Relaxed point defects in NbSi (Cmcm)

Each is one defect in a periodic cell, named by the atoms that it adds and removes. Nearby atoms may have rearranged, and its site needn't be the most stable one. Unless it was free, the lattice is the bulk crystal's, which may come from another functional.

One Nb vacancy (Nb23Si24), relaxed in r2SCAN:
47
Lattice="0 9.4079 0 5.2664 -4.7039 -7.4319 -5.2664 4.7039 -7.4319" pbc="T T T"
Si 0 3.835 -13.935
Si 1.63 0.813 -12.142
Si 0 5.452 -12.09
Nb 0 8.071 -12.091
Si -1.63 10.221 -12.142
Nb -1.764 3.398 -12.05
Nb 1.764 3.398 -12.05
Si 1.765 -0.712 -10.26
Si -1.765 8.696 -10.26
Si 0 3.972 -10.222
Nb -1.758 6.049 -10.177
Nb 1.758 6.049 -10.177
Nb 0 1.354 -10.121
Nb 3.502 -1.306 -8.388
Si 1.777 0.723 -8.353
Nb -1.757 3.344 -8.377
Nb 1.757 3.344 -8.377
Si 0 5.437 -8.35
Nb -3.502 8.102 -8.388
Nb 0 8.063 -8.437
Si -1.777 10.131 -8.353
Si -3.636 5.517 -8.296
Si 3.636 5.517 -8.296
Si 1.741 -0.779 -6.503
Nb 0 1.314 -6.503
Nb 3.498 1.364 -6.503
Si 0 3.927 -6.503
Si -3.53 3.991 -6.503
Si 3.53 3.991 -6.503
Nb -1.741 6.018 -6.503
Nb 1.741 6.018 -6.503
Si -1.741 8.629 -6.503
Nb -3.498 10.772 -6.503
Si 1.777 0.723 -4.653
Si 0 5.437 -4.656
Si -1.777 10.131 -4.653
Nb -1.757 3.344 -4.629
Nb 1.757 3.344 -4.629
Nb 0 8.063 -4.569
Nb 0 1.354 -2.885
Si 0 3.972 -2.784
Nb -1.758 6.049 -2.829
Nb 1.758 6.049 -2.829
Si 1.765 -0.712 -2.746
Si -1.765 8.696 -2.746
Si 0 5.452 -0.916
Nb 0 8.071 -0.915

One Si vacancy (Nb24Si23), relaxed in r2SCAN:
47
Lattice="0 9.4079 0 5.2664 -4.7039 -7.4319 -5.2664 4.7039 -7.4319" pbc="T T T"
Nb 0 1.37 -13.935
Si 0 5.316 -12.264
Si 1.768 0.736 -12.052
Nb -1.762 3.345 -12.096
Nb 1.762 3.345 -12.096
Nb 0 8.049 -12.07
Si -1.768 10.144 -12.052
Si 0 3.966 -10.269
Nb -1.738 6.04 -10.272
Nb 1.738 6.04 -10.272
Si 1.768 -0.764 -10.192
Nb 0 1.346 -10.225
Si -1.768 8.644 -10.192
Si 1.746 0.752 -8.357
Nb -1.749 3.373 -8.352
Nb 1.749 3.373 -8.352
Si -3.499 5.44 -8.386
Si 3.499 5.44 -8.386
Si 0 5.453 -8.388
Si -1.746 10.16 -8.357
Nb 3.504 -1.359 -8.342
Nb -3.504 8.049 -8.342
Nb 0 8.077 -8.322
Si 1.806 -0.738 -6.503
Nb 0 1.358 -6.503
Nb 3.468 1.406 -6.503
Si -3.52 3.995 -6.503
Si 0 3.99 -6.503
Si 3.52 3.995 -6.503
Nb -1.761 6.056 -6.503
Nb 1.761 6.056 -6.503
Si -1.806 8.67 -6.503
Nb -3.468 10.814 -6.503
Nb -1.749 3.373 -4.654
Nb 1.749 3.373 -4.654
Nb 0 8.077 -4.684
Si 1.746 0.752 -4.649
Si 0 5.453 -4.618
Si -1.746 10.16 -4.649
Si 1.768 -0.764 -2.814
Nb 0 1.346 -2.781
Si -1.768 8.644 -2.814
Si 0 3.966 -2.737
Nb -1.738 6.04 -2.734
Nb 1.738 6.04 -2.734
Nb 0 8.049 -0.936
Si 0 5.316 -0.742
